Relaxed structures: InTa on amorphous HfO2

The learned potential PET-MAD made the oxide and the electrode by melting and quenching. DFT then relaxed the atoms toward forces of 0.1 eV/Å.

A periodic stack of oxide and electrode (Hf42In28O84Ta27), relaxed in r2SCAN:
181
Lattice="10.5 0 0 0 10.5 0 0 0 27.1875" pbc="T T T"
O 8.755 2.764 0.112
Hf 3.813 5.403 0.068
Hf 5.304 10.339 0.336
O 1.147 1.854 0.818
O 6.847 8.884 0.871
Hf 6.798 6.741 0.979
O 0.023 7.433 1.145
O 8.905 0.485 1.54
O 5.433 5.374 1.507
O 3.287 3.963 1.566
O 0.473 4.314 1.563
O 3.02 6.538 1.608
O 1.678 9.576 1.74
O 4.476 9.187 1.828
Hf 10.182 9.347 1.897
O 5.891 0.813 2.142
O 8.41 6.141 2.221
Hf 1.835 2.903 2.421
Hf 10.37 5.92 2.535
Hf 2.93 8.341 2.706
O 6.383 7.354 2.943
Hf 4.146 5.121 3.038
Hf 6.616 9.347 2.958
O 8.675 8.597 3.138
Hf 8.933 1.592 3.306
O 2.835 1.412 3.438
O 1.103 7.23 3.558
Hf 4.838 1.407 3.724
O 0.26 2.566 3.665
O 5.148 3.466 3.733
O 10.332 10.432 3.669
O 2.404 4.35 4.033
O 7.674 0.313 4.147
O 7.89 3.101 4.121
O 3.998 6.91 4.055
Hf 7.963 6.83 4.24
O 9.515 5.329 4.336
O 5.106 9.987 4.333
O 2.31 9.314 4.532
Hf 1.304 0.784 4.887
O 6.409 5.778 5.155
O 7.171 8.591 5.184
O 9.65 7.777 5.426
Hf 9.002 9.734 5.352
O 9.695 1.467 5.503
Hf 6.275 3.647 5.519
Hf 9.485 3.575 5.537
Hf 1.195 7.872 5.45
O 5.627 1.658 5.649
Hf 4.58 6.645 5.924
O 2.122 2.211 5.997
Hf 2.37 4.176 6.05
O 2.497 6.477 6.215
O 0.549 9.819 6.225
Hf 5.965 9.986 6.212
O 4.419 4.545 6.256
O 7.914 3.813 6.641
O 0.454 4.475 6.619
O 4.897 8.389 6.71
O 7.885 10.266 7.023
In 10.223 5.957 8.347
In 0.576 10.295 8.338
Ta 8.087 10.309 9.055
In 7.12 7.415 9.235
In 5.146 10.285 9.299
In 2.74 1.609 9.505
In 5.425 2.964 9.547
In 2.901 4.38 9.707
In 2.102 7.297 9.81
In 8.131 4.395 9.982
Ta 9.794 8.351 10.018
In 9.932 2.001 10.068
Ta 5.571 5.633 10.906
Ta 1.349 10.144 11.013
Ta 0.318 4.947 11.092
Ta 7.197 1.354 11.197
Ta 6.495 9.215 11.692
Ta 4.245 0.632 12.02
Ta 3.638 8.469 12.016
Ta 2.86 5.741 12.209
In 8.427 6.895 12.185
Ta 9.223 9.963 12.219
Ta 1.995 2.809 12.403
Ta 0.725 7.703 12.381
Ta 4.812 3.51 12.53
Ta 7.506 4.245 12.864
Ta 9.84 2.271 12.962
Ta 5.328 6.524 13.395
Ta 6.711 1.403 13.688
Ta 0.136 5.148 13.692
Ta 1.665 10.335 13.663
Ta 4.569 9.451 14.388
In 7.389 8.945 14.464
Ta 2.433 7.503 14.596
In 3.871 1.795 14.704
Ta 3.165 4.643 14.738
Ta 10.187 8.051 14.919
Ta 1.042 2.586 15.13
Ta 5.925 4.028 15.113
In 9.589 0.371 15.23
In 8.06 6.034 15.173
Ta 8.662 3.178 15.266
In 4.766 6.777 16.23
In 0.755 5.204 16.453
In 2.45 10.185 16.488
In 6.685 1.605 16.748
In 5.769 9.535 17.066
In 4.264 3.603 17.435
In 8.434 8.118 17.375
In 0.943 7.95 17.537
In 7.364 4.424 17.768
In 9.817 2.68 17.875
In 2.002 1.89 18.281
In 2.94 6.086 18.404
In 6.105 6.743 19.086
O 5.556 1.212 20.072
Hf 4.247 2.599 20.386
O 8.464 10.264 20.399
O 6.061 8.592 20.639
O 0.127 4.859 20.765
O 2.96 4.242 20.946
O 7.685 6.314 21.021
Hf 1.192 3.236 21.086
O 5.035 6.307 21.076
Hf 6.62 10.422 21.104
Hf 10.108 10.233 21.423
O 2.925 1.692 21.573
O 10.412 1.714 21.611
O 1.607 9.636 21.722
O 5.38 3.645 21.832
Hf 9.287 5.669 21.923
O 9.92 8.136 22.063
Hf 6.408 7.358 22.201
Hf 4.028 5.244 22.368
O 7.292 1.287 22.558
O 8.708 3.802 22.588
O 5.027 0.031 22.752
Hf 1.341 7.882 22.835
Hf 3.086 0.133 22.859
O 2.281 6.115 22.87
O 7.18 9.175 23.03
Hf 6.842 3.132 23.061
O 1.065 3.324 23.151
O 9.695 0.032 23.34
O 10.433 6.018 23.637
O 8.005 6.744 23.584
O 3.059 8.699 23.588
Hf 9.869 2.157 23.654
O 5.005 6.786 23.663
O 3.506 4.094 24.05
Hf 8.968 8.601 24.067
Hf 6.525 0.276 24.344
O 5.542 2.164 24.487
Hf 1.499 4.872 24.457
O 0.545 8.487 24.519
O 2.6 0.965 24.648
O 7.1 4.395 24.627
O 8.079 1.962 24.815
O 9.958 3.83 24.99
Hf 8.8 5.623 25.173
Hf 4.091 7.886 25.174
Hf 3.762 2.591 25.391
O 8.073 9.872 25.363
O 5.219 9.581 25.526
O 0.102 1.467 25.681
O 2.633 6.401 25.722
O 9.153 7.502 25.82
O 2.133 3.671 26.135
Hf 6.957 3.292 26.29
O 0.279 5.58 26.281
O 2.459 8.904 26.345
Hf 0.709 7.618 26.422
Hf 1.768 0.296 26.618
O 4.972 3.746 26.589
Hf 8.844 0.727 26.657
O 6.686 1.141 26.71
O 5.126 6.88 26.671
Hf 0.173 3.413 26.901
O 7.676 5.26 26.882
O 3.675 1.035 27.011
O 10.407 9.733 27

A periodic stack of oxide and electrode (Hf42In28O84Ta27), relaxed in r2SCAN:
181
Lattice="10.5 0 0 0 10.5 0 0 0 27.151" pbc="T T T"
Hf 5.089 3.373 0.057
O 6.281 9.023 0.123
O 8.899 8.254 0.341
Hf 7.213 0.309 0.399
O 4.247 1.453 0.393
O 6.802 2.24 0.733
Hf 2.099 7.704 0.838
O 0.643 5.983 0.853
O 3.441 9.295 0.951
O 3.486 3.672 1.367
O 8.885 0.135 1.61
O 1.934 1.203 1.707
O 9.114 3.464 1.753
O 3.725 6.853 1.814
O 6.517 7.05 1.788
Hf 5.104 8.571 1.81
Hf 10.389 1.624 1.898
O 5.75 4.323 1.87
O 0.944 8.656 2.095
O 6.19 10.269 2.216
Hf 9.508 8.672 2.341
Hf 3.707 1.797 2.369
Hf 10.315 5.06 2.495
Hf 7.192 3.145 2.631
O 8.983 6.64 2.626
Hf 3.828 5.068 2.772
O 0.584 3.158 3.128
O 1.831 5.463 3.282
O 5.653 1.927 3.5
O 0.071 0.417 3.598
O 3.306 0.315 3.728
Hf 7.084 6.786 3.731
O 8.014 8.795 3.826
O 8.229 1.754 3.886
O 3.287 3.163 3.922
O 5.464 8.279 3.93
O 7.723 4.685 3.956
Hf 6.881 0.183 4.119
O 5.155 5.564 4.267
O 0.057 8.255 4.327
Hf 1.624 9.919 4.643
O 10.348 5.263 4.674
O 2.684 8.113 4.757
Hf 1.444 3.631 4.852
Hf 1.27 6.694 5.192
Hf 9.745 1.241 5.314
O 1.619 1.71 5.402
O 5.469 0.062 5.517
Hf 3.863 1.423 5.463
O 8.111 6.8 5.559
Hf 4.42 8.687 5.665
O 8.253 10.449 5.74
Hf 8.505 4.782 5.797
O 2.498 5.156 5.838
O 9.794 3.161 5.943
Hf 9.258 8.563 5.887
O 0.21 10.104 6.121
Hf 4.661 5.019 6.188
O 3.054 10.159 6.219
O 4.299 3.035 6.431
O 6.667 4.515 6.558
O 4.677 7.022 6.647
O 0.194 7.292 6.7
In 6.401 3.875 8.719
In 5.67 10.061 8.847
In 0.864 8.841 9.025
In 8.382 8.843 9.055
In 3.615 4.447 9.191
In 5.589 7.179 9.287
In 2.142 1.917 9.727
In 8.471 5.627 9.758
In 9.803 1.118 9.902
In 3.158 9.789 10.464
Ta 5.168 1.997 10.566
Ta 7.907 2.963 11.002
In 2.937 6.417 11.155
Ta 7.15 0.303 11.319
In 0.163 6.863 11.46
In 0.333 3.55 11.63
Ta 5.801 5.37 11.667
Ta 7.789 7.684 11.777
Ta 3.421 3.588 12.027
Ta 5.128 8.159 12.055
In 9.982 9.68 12.054
Ta 1.696 1.125 12.739
Ta 8.627 5.065 12.754
Ta 4.486 0.442 12.904
Ta 6.128 2.966 13.069
Ta 2.327 8.637 13.113
Ta 8.932 1.829 13.319
Ta 7.352 9.696 13.718
Ta 3.924 5.822 13.902
Ta 1.074 5.289 13.988
Ta 6.635 6.611 14.201
Ta 9.493 7.345 14.178
Ta 3.445 2.782 14.549
Ta 4.68 8.681 14.703
Ta 0.076 9.938 14.818
In 0.649 2.42 15.099
Ta 2.74 0.213 15.183
Ta 5.813 1.113 15.307
Ta 8.583 3.826 15.316
Ta 1.92 7.564 15.518
In 5.675 4.203 15.702
Ta 8.569 0.934 15.98
Ta 7.141 8.758 16.114
In 2.775 4.803 16.652
In 0.093 5.568 16.764
In 4.785 6.848 16.934
In 7.837 6.159 17.058
In 9.847 8.434 17.127
In 4.432 9.725 17.399
In 0.956 0.442 17.532
In 3.692 2.131 17.597
In 7.008 2.835 17.794
In 10.088 2.943 17.938
In 7.127 10.494 18.314
In 5.728 5.189 19.163
O 8.757 2.983 20.447
O 6.87 10.394 20.47
O 1.703 2.838 20.607
Hf 3.458 2.011 20.812
O 5.417 2.619 20.949
O 4.628 8.034 20.944
O 3.659 0.16 21.236
O 0.255 0.515 21.168
Hf 7.292 1.746 21.225
O 4.836 5.116 21.211
Hf 8.26 4.945 21.392
O 2.035 6.349 21.393
O 7.295 6.658 21.367
Hf 0.027 2.463 21.5
O 10.209 4.861 21.494
Hf 5.329 9.725 21.596
Hf 3.807 6.64 22.028
O 9.557 7.885 21.993
O 7.266 3.621 22.531
Hf 0.464 6.442 22.534
O 8.735 1.318 22.64
Hf 10.302 9.736 22.565
Hf 5.185 3.784 22.731
O 6.135 0.922 22.778
O 3.505 2.608 22.798
O 1.416 8.484 22.871
Hf 7.755 7.582 23.083
O 5.983 8.748 23.288
O 0.66 2.593 23.401
O 8.664 5.725 23.423
O 3.615 4.968 23.483
O 8.594 9.416 23.702
O 5.999 5.643 23.872
O 3.77 7.515 24.001
O 1.167 5.337 24.06
Hf 7.331 1.366 24.325
Hf 2.287 3.501 24.302
O 0.352 10.307 24.496
O 6.079 3 24.729
Hf 7.568 4.553 24.801
Hf 2.033 8.44 24.779
O 8.685 2.876 24.926
O 0.003 7.491 24.873
Hf 4.395 5.848 25.203
Hf 5.358 9.021 25.245
Hf 10.441 1.828 25.27
O 7.556 7.882 25.253
O 2.167 1.729 25.39
O 3.489 9.763 25.393
O 6.18 0.321 25.609
Hf 9.421 9.06 25.61
O 8.644 0.486 25.925
O 0.637 3.721 25.873
O 3.685 4.079 25.869
Hf 0.309 5.654 25.975
O 2.327 6.762 26.092
O 8.739 5.594 26.231
O 5.16 7.295 26.332
O 6.218 5.043 26.414
O 1.234 9.137 26.619
Hf 2.403 0.465 26.919
Hf 7.223 6.922 27.004
O 0.331 1.208 27.126

A periodic stack of oxide and electrode (Hf42In28O84Ta27), relaxed in r2SCAN:
181
Lattice="10.5 0 0 0 10.5 0 0 0 27.3376" pbc="T T T"
O 6.413 1.149 0.044
Hf 1.064 4.355 0.136
O 1.003 0.895 0.165
Hf 2.652 10.237 0.191
O 7.822 3.238 0.688
Hf 5.906 9.812 0.876
O 6.989 5.655 1.041
O 9.569 6.329 1.075
O 10.29 3.323 1.216
O 1.751 6.159 1.16
O 4.052 0.57 1.363
O 4.986 3.103 1.418
O 2.6 3.737 1.427
O 4.332 6.37 1.431
Hf 10.062 0.995 1.587
O 7.357 8.165 1.593
O 9.91 9.425 1.651
O 2.235 9.06 1.849
Hf 6.654 2.09 1.861
Hf 8.736 4.608 1.971
Hf 0.453 7.736 1.99
O 7.415 0.171 2.097
Hf 6.146 6.781 2.524
O 5.089 8.796 2.468
O 1.335 1.189 2.573
Hf 3.446 2.15 2.739
Hf 3.045 5.469 2.818
O 8.297 2.611 3.085
Hf 8.254 9.283 3.35
O 7.41 5.336 3.439
O 5.423 1.636 3.474
O 2.023 7.276 3.479
O 9.991 4.882 3.622
Hf 3.423 8.937 3.586
O 9.703 0.359 3.748
O 4.034 3.92 3.684
O 9.69 7.731 3.67
O 4.576 6.611 3.944
O 3.326 0.414 4.05
O 7.12 7.742 4.257
Hf 1.159 0.729 4.522
O 2.015 2.646 4.476
O 2.094 5.23 4.739
O 7.396 0.047 4.842
Hf 8.659 6.198 4.801
Hf 8.46 1.84 4.907
O 1.614 9.235 5.002
Hf 5.33 0.689 5.197
O 4.88 9.122 5.281
Hf 0.415 4.063 5.372
O 10.364 1.993 5.606
Hf 1.612 7.192 5.568
Hf 3.47 3.71 5.691
O 8.722 4.026 5.745
Hf 5.31 7.079 5.709
O 6.725 2.307 5.894
O 10.422 6.101 5.95
O 4.143 1.932 6.2
O 5.09 4.845 6.223
O 7.205 6.184 6.309
O 3.411 7.091 6.342
Hf 6.915 4.151 6.749
O 1.822 3.902 6.9
In 1.048 7.923 8.626
In 2.303 3.028 8.863
In 8.326 1.936 9.091
In 1.413 0.36 9.429
In 8.876 8.752 9.579
In 6.274 4.14 9.715
In 8.195 6.147 10.485
In 0.095 3.109 10.725
In 3.724 4.483 10.964
In 0.946 5.999 10.982
In 5.375 7.405 11.199
In 3.951 9.844 11.152
Ta 9.502 0.384 11.34
In 6.731 9.96 11.257
In 1.129 8.71 11.556
In 7.167 2.545 11.958
Ta 2.152 1.2 12.376
Ta 9.285 5.014 12.938
Ta 6.495 5.455 12.888
Ta 8.569 7.875 12.948
Ta 1.592 4.104 13.095
Ta 3.617 6.381 13.334
Ta 9.991 2.217 13.41
Ta 4.327 3.386 13.646
Ta 7.969 0.185 13.688
Ta 0.169 9.987 13.814
Ta 4.965 0.738 13.868
Ta 2.889 9.242 13.955
Ta 0.735 6.963 14.259
Ta 5.882 8.13 14.341
Ta 7.447 3.316 14.694
Ta 2.076 1.589 15.001
Ta 8.187 6.108 15.287
Ta 10.226 4.005 15.516
Ta 5.354 5.375 15.471
Ta 2.508 4.71 15.586
Ta 8.822 8.758 15.649
Ta 9.77 0.981 15.961
Ta 3.333 7.341 16.03
Ta 4.661 2.568 16.198
Ta 4.212 10.088 16.247
In 6.928 0.641 16.3
Ta 1.295 9.386 16.386
In 0.324 6.593 17.013
In 6.096 7.795 17.171
In 6.862 4.16 17.622
In 1.417 3.354 17.867
In 2.506 0.937 18.14
In 3.921 5.045 18.11
In 9.04 2.65 18.192
In 8.382 6.572 18.509
In 3.089 8.45 18.645
In 10.161 10.23 18.611
In 5.394 1.342 18.77
In 7.368 9.784 18.981
O 4.179 4.735 20.556
O 0.923 7.006 20.701
O 3.886 8.28 20.693
O 0.662 10.393 20.88
O 1.276 3.315 21.129
O 9.312 4.96 21.214
O 6.509 6.578 21.156
O 6.431 3.064 21.363
Hf 0.754 5.164 21.553
Hf 4.399 6.453 21.598
Hf 7.478 4.825 21.821
Hf 0.513 8.565 21.77
O 9.033 8.64 21.839
Hf 0.535 1.632 21.88
O 3.492 1.232 22
Hf 4.447 3.221 22.007
O 6.299 10.183 21.988
O 9.107 1.688 22.122
Hf 4.181 9.788 22.118
Hf 7.207 8.24 22.261
O 2.656 5.918 22.576
Hf 7.171 1.598 22.742
O 2.228 9.212 22.88
O 5.338 5.036 22.978
O 5.076 7.903 23.01
O 7.903 6.276 23.375
O 5.319 2.093 23.501
O 0.44 4.896 23.522
O 7.603 3.66 23.606
O 1.275 1.641 23.723
O 3.232 3.515 23.742
O 0.296 7.596 23.652
O 4.437 10.128 24.137
O 7.188 8.842 24.177
Hf 3.392 1.447 24.296
Hf 2.313 5.178 24.433
O 7.656 0.975 24.642
Hf 6.53 5.081 24.683
Hf 9.676 6.144 24.654
Hf 1.541 8.769 24.785
O 10.334 10.092 24.787
O 3.152 7.338 25.032
Hf 5.314 8.501 25.009
O 2.259 0.05 25.462
Hf 8.498 9.779 25.489
Hf 0.396 1.507 25.619
O 9.585 2.965 25.643
O 5.952 6.707 25.804
O 8.234 5.372 25.884
O 0.796 5.721 25.881
O 9.188 7.813 25.858
O 5.955 3.654 25.966
O 1.784 3.11 26.097
O 3.993 1.658 26.181
Hf 7.742 2.415 26.169
O 3.365 5.149 26.338
O 6.874 8.99 26.616
O 9.054 0.772 26.898
O 1.634 8.406 26.864
Hf 4.196 3.381 26.986
O 4.318 8.879 26.968
Hf 3.169 7.038 27.147
Hf 7.767 7.006 27.134

A periodic stack of oxide and electrode (Hf42In28O84Ta27), relaxed in r2SCAN:
181
Lattice="10.5 0 0 0 10.5 0 0 0 27.1574" pbc="T T T"
O 9.468 0.003 0.026
Hf 5.465 4.108 0.139
O 8.922 7.97 0.085
O 4.749 0.153 0.236
Hf 3.206 6.845 0.337
Hf 3.157 1.641 0.433
Hf 7.2 6.853 0.627
O 1.195 1.053 0.769
O 8.984 5.687 1.033
O 7.094 9.887 1.03
O 9.006 2.572 1.195
O 1.385 6.151 1.31
O 2.945 8.687 1.27
O 3.898 5.135 1.423
O 5.235 7.391 1.4
Hf 7.055 1.504 1.606
O 5.123 2.535 1.574
O 6.604 5.059 1.709
O 0.494 9.138 1.78
Hf 4.923 9.474 1.837
Hf 8.986 9.182 2.019
O 2.607 2.985 2.084
O 3.319 0.541 2.307
Hf 8.686 4.274 2.38
O 7.674 7.646 2.517
Hf 2.06 4.815 2.648
O 8.516 0.38 2.896
O 7.361 2.857 3.037
O 5.744 0.546 3.058
O 0.126 4.027 3.101
Hf 5.182 5.596 3.113
Hf 1.982 9.682 3.077
Hf 4.068 2.236 3.393
O 3.261 6.082 3.683
O 4.135 9.068 3.73
O 1.022 0.715 3.972
O 9.446 8.62 4.045
O 8.086 5.215 4.126
O 5.258 3.844 4.16
Hf 0.495 2.54 4.487
Hf 7.72 7.329 4.519
O 2.377 3.613 4.579
O 5.679 6.877 4.553
O 1.819 8.41 4.684
Hf 8.575 0.119 4.942
O 9.066 2.18 4.858
O 7.079 9.198 5.029
O 3.989 1.279 5.09
Hf 7.127 3.101 5.057
Hf 5.283 10.297 5.11
Hf 3.695 7.562 5.287
O 6.821 1.194 5.603
O 0.755 5.985 5.808
Hf 0.138 8.187 5.864
O 8.913 7.004 6.144
O 0.327 3.516 6.279
Hf 2.147 4.667 6.339
O 9.838 9.946 6.277
O 4.47 8.998 6.358
O 3.504 6.029 6.51
O 7.768 4.099 6.598
Hf 9.467 5.055 6.555
O 1.31 8.086 7.503
In 4.806 2.695 8.418
Ta 1.282 8.037 9.341
In 2.21 3.597 9.44
In 10.124 5.602 9.369
In 3.993 9.263 9.499
In 7.304 2.085 9.84
In 5.759 4.876 10.005
In 1.226 0.161 10.122
In 9.11 8.917 10.221
In 6.495 7.898 10.287
In 9.936 2.519 10.442
In 4.337 1.243 11.049
In 3.235 6.763 10.992
In 8.49 5.191 11.715
Ta 1.032 4.804 11.873
Ta 3.684 4.062 12.091
Ta 1.633 2.036 12.245
In 0.402 7.628 12.181
Ta 6.348 3.151 12.483
Ta 5.764 6.183 12.575
In 7.271 0.396 12.659
Ta 10.16 10.456 12.743
Ta 2.297 9.794 12.916
In 5.031 8.93 13.16
Ta 9.544 2.775 13.515
Ta 8.018 7.872 13.617
Ta 3.953 1.577 13.942
Ta 2.905 6.578 14.029
Ta 10.299 5.623 14.188
Ta 7.621 5.012 14.406
Ta 2.002 3.75 14.514
Ta 4.896 4.349 14.55
Ta 0.326 8.543 14.886
Ta 1.184 0.921 14.957
Ta 6.878 2.324 15.054
Ta 5.8 7.084 15.309
In 8.844 0.088 15.445
Ta 3.005 8.938 15.527
In 5.651 10.189 16.005
Ta 9.526 3.615 16.132
Ta 1.202 6.431 16.435
In 8.732 6.883 16.419
Ta 4.305 2.547 16.516
Ta 3.836 5.547 16.712
Ta 6.557 4.501 16.915
In 1.712 3.563 17.465
Ta 0.39 8.915 17.727
In 2.671 0.434 17.78
In 7.27 1.712 17.869
In 10.27 1.336 17.951
In 5.931 7.012 18.339
In 3.061 7.773 18.349
In 7.859 9.178 18.254
In 9.19 4.991 18.75
In 5.922 3.824 19.569
O 0.138 8.437 19.904
O 9.571 1.495 20.308
Hf 10.46 10.276 20.717
O 5.591 1.989 20.913
Hf 7.577 1.45 21.032
O 7.711 3.443 21.071
O 1.664 5.598 21.123
Hf 10.429 6.761 21.137
O 3.771 7.77 21.176
O 5.652 5.247 21.29
O 3.243 3.724 21.548
O 8.398 7.155 21.546
Hf 3.751 5.847 21.601
O 6.188 9.664 21.595
O 3.207 0.469 21.814
O 8.778 10.048 21.751
Hf 1.25 3.816 22.146
Hf 7.628 5.205 22.103
Hf 4.296 9.332 22.247
O 9.795 5.043 22.264
Hf 4.279 2.183 22.388
O 0.69 0.231 22.513
O 0.639 7.614 22.734
Hf 7.44 8.569 22.702
O 7.626 1.439 23.083
O 10.343 2.677 23.131
O 6.817 6.625 23.423
Hf 9.531 0.787 23.616
O 2.482 2.492 23.632
O 3.656 6.194 23.576
O 5.28 3.146 23.835
O 1.41 4.821 23.816
O 2.732 8.947 23.761
Hf 2.192 0.421 23.92
O 4.352 0.549 23.931
O 7.797 4.168 23.909
O 5.498 8.645 23.853
Hf 1.719 7.115 24.296
O 8.554 9.427 24.254
Hf 9.724 4.31 24.356
Hf 6.866 2.372 24.776
O 10.057 6.283 24.878
Hf 5.469 6.705 24.935
O 0.443 0.389 25.124
O 8.981 2.084 25.222
Hf 2.853 3.991 25.211
O 6.554 0.393 25.467
Hf 4.715 9.819 25.493
O 3.952 7.868 25.895
O 2.749 0.077 25.996
O 4.336 5.28 25.985
O 1.975 5.731 26.051
O 1.113 7.985 26.131
O 6.481 8.157 26.176
Hf 7.924 9.58 26.168
O 4.192 2.813 26.297
O 6.687 5.596 26.293
O 1.727 2.853 26.37
O 10.103 4.202 26.359
O 6.852 2.719 26.834
Hf 10.456 6.22 26.838
Hf 10.257 2.176 26.857
Hf 0.972 9.805 26.951

A periodic stack of oxide and electrode (Hf42In28O84Ta27), relaxed in r2SCAN:
181
Lattice="10.5 0 0 0 10.5 0 0 0 27.0399" pbc="T T T"
Hf 1.804 0.943 0.187
O 8.44 4.762 0.531
Hf 0.474 8.076 0.472
Hf 8.328 0.749 0.652
O 10.294 1.504 0.694
O 6.327 1.723 0.824
O 1.701 9.585 1.113
O 0.55 4.111 1.261
O 9.443 9.348 1.321
O 2.026 7.111 1.408
O 6.843 9.849 1.421
O 7.506 6.879 1.625
O 4.467 8.884 1.704
O 2.993 4.809 1.776
O 6.215 4.189 1.881
O 10.161 6.797 1.961
O 1.937 1.748 2.092
O 8.38 2.431 2.17
Hf 10.452 2.578 2.533
Hf 7.992 4.957 2.566
Hf 1.328 5.495 2.629
Hf 8.775 8.082 2.748
Hf 2.754 8.553 2.694
Hf 6.146 2.35 2.82
O 4.596 0.831 2.897
Hf 5.807 9.693 3.172
O 9.817 4.422 3.412
Hf 2.927 1.68 3.772
O 2.085 10.126 3.843
O 1.679 3.489 3.926
O 1.839 7.097 3.93
O 6.94 0.877 3.966
O 9.95 1.245 3.973
O 8.256 6.314 4.062
O 7.4 8.798 4.105
O 4.626 2.953 4.157
O 4.442 8.51 4.234
O 7.338 3.66 4.351
O 10.061 8.649 4.403
Hf 0.5 10.438 5.136
Hf 8.268 1.848 5.217
Hf 9.119 5.114 5.456
O 1.804 1.486 5.562
O 0.634 5.337 5.657
O 5.405 5.693 5.65
Hf 1.004 7.358 5.788
O 9.748 3.12 5.861
Hf 5.231 3.761 5.865
Hf 8.345 8.686 5.933
O 8.963 0.091 6.042
Hf 1.418 3.464 5.974
Hf 4.689 7.475 5.973
O 3.344 3.726 6.399
O 9.382 7.008 6.388
O 2.822 7.178 6.464
O 6.691 2.286 6.56
O 6.41 8.54 6.561
O 0.791 9.193 6.693
In 8.206 4.457 8.313
In 3.576 0.271 8.439
Ta 6.382 1.456 8.382
Ta 6.042 9.249 8.453
In 4.132 7.219 9.011
In 0.771 10.031 8.987
In 1.564 4.349 9.094
In 8.333 7.595 9.326
In 10.103 2.228 9.38
In 0.986 6.977 9.867
Ta 8.228 10.469 9.908
In 4.374 3.037 10.011
Ta 6.482 5.448 10.257
Ta 5.327 0.299 10.812
Ta 7.306 2.551 10.973
Ta 2.505 0.843 11.331
Ta 3.042 8.713 11.314
In 3.602 5.684 11.473
Ta 5.766 8 11.516
Ta 10.334 9.099 11.539
In 9.409 4.554 11.554
Ta 1.842 3.387 11.88
Ta 10.069 1.597 12.236
Ta 8.395 7.264 12.152
Ta 7.555 10.408 12.549
Ta 6.266 5.256 12.803
Ta 0.787 6.834 12.906
Ta 5.088 2.305 12.952
Ta 4.598 10.003 13.384
In 1.694 9.565 13.743
Ta 7.844 2.836 13.804
Ta 3.827 7.305 13.818
Ta 2.298 1.885 14.055
In 0.253 4.003 14.3
Ta 3.219 4.511 14.32
Ta 6.565 7.912 14.282
Ta 9.396 8.621 14.282
In 8.547 5.733 14.773
Ta 7.024 0.322 15.047
In 9.922 1.062 15.048
Ta 5.866 4.378 15.165
Ta 4.705 1.911 15.598
In 1.414 7.054 15.75
In 4.984 9.389 16.414
In 4.469 6.614 16.495
In 2.408 0.083 16.556
In 1.838 3.128 16.77
In 7.268 2.473 17.001
In 7.762 7.895 16.973
In 10.279 9.379 17.151
In 8.575 4.934 17.713
In 4.415 3.87 17.773
In 10.017 1.775 17.988
In 0.828 5.53 18.052
In 6.18 5.883 18.996
O 3.056 1.575 20.347
O 1.056 5.952 20.274
O 9.674 3.747 20.633
O 9.232 8.075 20.639
O 5.92 7.066 20.85
O 8.033 1.31 20.876
O 2.629 8.242 20.925
O 0.479 9.838 20.906
O 5.734 2.619 21.045
Hf 7.792 3.385 21
Hf 2.439 10.313 20.951
O 4.544 9.94 21.068
O 7.173 9.359 21.227
Hf 0.591 7.661 21.283
Hf 0.666 4.527 21.634
Hf 9.056 10.167 21.631
Hf 6.154 0.601 21.662
O 3.118 4.598 21.665
Hf 3.772 2.695 21.756
Hf 4.543 8.072 21.76
O 7.443 5.249 21.881
Hf 7.823 7.331 21.864
O 1.421 2.65 22.145
O 9.868 6.222 22.387
O 2.356 0.005 22.926
O 4.793 1.328 23.046
O 8.094 3.134 22.979
O 9.93 0.785 23.172
O 0.949 8.016 23.248
O 8.786 8.742 23.152
O 7.389 0.403 23.277
O 3.497 7.286 23.419
O 5.658 8.602 23.419
O 1.235 5.147 23.56
Hf 3.226 5.101 23.623
O 5.259 5.362 23.551
Hf 1.131 1.596 23.797
Hf 7.197 4.817 23.864
O 3.293 3.054 23.98
O 7.338 6.925 24.072
Hf 2.323 8.943 24.44
Hf 8.436 1.751 24.453
Hf 0.018 6.535 24.514
Hf 7.377 9.225 24.531
O 10.245 2.694 24.752
O 6.456 2.942 24.857
Hf 5.133 7.033 24.891
Hf 4.726 1.865 25.051
O 8.938 5.119 25.078
O 1.473 0.143 25.332
O 5.925 0.203 25.385
O 3.573 5.777 25.584
O 1.306 7.838 25.685
O 3.968 8.626 25.684
O 8.483 0.021 25.758
O 6.321 5.455 25.962
O 0.838 5.361 26.098
O 9.394 7.606 26.062
O 6.463 8.163 26.183
O 8.312 2.52 26.411
O 1.748 2.806 26.357
Hf 10.125 3.793 26.474
O 4.514 3.377 26.562
O 3.781 0.754 26.672
Hf 7.846 6.57 26.686
Hf 2.772 4.478 26.919
Hf 6.548 3.579 26.965
Hf 5.128 9.73 26.974
